Relaxed point defects in MnGe2 (I4/mcm)

Each is one defect in a periodic cell, named by the atoms that it adds and removes. Nearby atoms may have rearranged, and its site needn't be the most stable one. Unless it was free, the lattice is the bulk crystal's, which may come from another functional.

Cu in place of one Mn atom (CuGe32Mn15, net moment 3 μB), relaxed in r2SCAN:
48
Lattice="6.0146 6.0146 -5.0407 -6.0146 -6.0146 -5.0407 -6.0156 6.0156 5.0407" pbc="T T T"
Cu 0 0 -8.821
Ge -2.132 0.965 -7.562
Ge 0.968 2.155 -7.591
Mn -3.031 -2.984 -6.301
Mn 0 0 -6.318
Mn -2.999 3.016 -6.301
Ge -3.914 0.972 -4.955
Ge -0.951 2.103 -4.955
Ge -5.051 3.883 -5.039
Ge 0.962 3.887 -4.985
Ge -2.091 5.042 -4.951
Ge 3.86 5.046 -5.01
Ge -5.063 -2.135 -4.946
Ge -2.105 -0.962 -4.947
Mn -3.027 -3.027 -3.781
Mn -6.015 0 -3.783
Mn 0 0 -3.781
Mn -3.029 3.029 -3.781
Mn 3.027 3.027 -3.781
Mn 0 6.015 -3.778
Ge -6.989 -2.09 -2.61
Ge -3.887 -0.962 -2.576
Ge -8.143 0.963 -2.576
Ge -2.103 0.951 -2.606
Ge -5.042 2.091 -2.61
Ge 0.962 2.105 -2.614
Ge -6.984 3.861 -2.551
Ge -0.972 3.914 -2.606
Ge 2.135 5.063 -2.615
Ge -2.136 6.967 -2.615
Ge 0.971 8.116 -2.606
Ge -3.883 5.051 -2.522
Mn -6.015 0 -1.26
Mn -3.016 2.999 -1.26
Mn 0 6.015 -1.26
Mn -2.985 8.999 -1.26
Mn 0 0 -1.243
Ge -9.876 0.969 0.03
Ge -0.965 2.132 0.001
Ge -3.925 0.974 0.089
Ge -6.978 2.128 0.056
Ge -5.065 3.912 0.086
Ge -2.102 5.043 0.086
Ge -3.911 6.977 0.093
Ge -0.952 8.15 0.095
Mn -2.986 2.986 1.26
Ge -6.977 3.911 2.427
Ge -3.912 5.065 2.435

Cu in place of one Ge atom (CuGe31Mn16, net moment 0.5 μB), relaxed in r2SCAN:
48
Lattice="6.0146 6.0146 -5.0407 -6.0146 -6.0146 -5.0407 -6.0156 6.0156 5.0407" pbc="T T T"
Mn -0.058 -0.004 -8.806
Ge 0.984 2.024 -7.684
Ge -2.095 0.924 -7.538
Mn -3.004 -2.949 -6.316
Mn -3.001 2.993 -6.305
Ge -5.091 -2.108 -5.041
Ge -2.064 -0.92 -5.041
Ge -3.962 0.963 -5.041
Ge -0.904 2.082 -5.041
Ge 0.925 3.911 -5.041
Ge -4.985 4.076 -5.041
Ge -1.963 4.97 -5.041
Ge 3.927 5.071 -5.041
Mn -3.004 -2.949 -3.765
Mn -6.036 0.01 -3.783
Mn -3.001 2.993 -3.776
Mn 0.014 6.009 -3.776
Ge -3.935 5.127 -2.613
Ge -2.119 6.943 -2.613
Ge -6.952 -2.07 -2.535
Ge -3.932 -0.913 -2.498
Ge -2.095 0.924 -2.543
Ge -5.078 2.071 -2.52
Ge -6.941 3.934 -2.52
Ge -0.937 3.945 -2.506
Ge 2.083 5.102 -2.543
Ge 0.936 8.086 -2.52
Ge -8.134 0.928 -2.428
Ge 0.984 2.024 -2.398
Mn -6 -0.006 -1.264
Mn -0.058 -0.004 -1.276
Mn -3.017 3.028 -1.258
Mn -6.011 6.009 -1.258
Mn -0.021 6.024 -1.258
Mn -3.002 9.018 -1.258
Cu -9.905 0.883 0
Ge -3.97 0.955 0
Ge -7.083 1.977 0
Ge -0.899 2.084 0
Ge -5.128 3.921 0
Ge -2.088 5.095 0
Ge -3.934 6.941 0
Ge -0.914 8.135 0
Mn -3.017 3.028 1.258
Mn -6.011 6.009 1.258
Mn -3.002 9.018 1.258
Ge -6.941 3.934 2.52
Ge -3.935 5.127 2.613
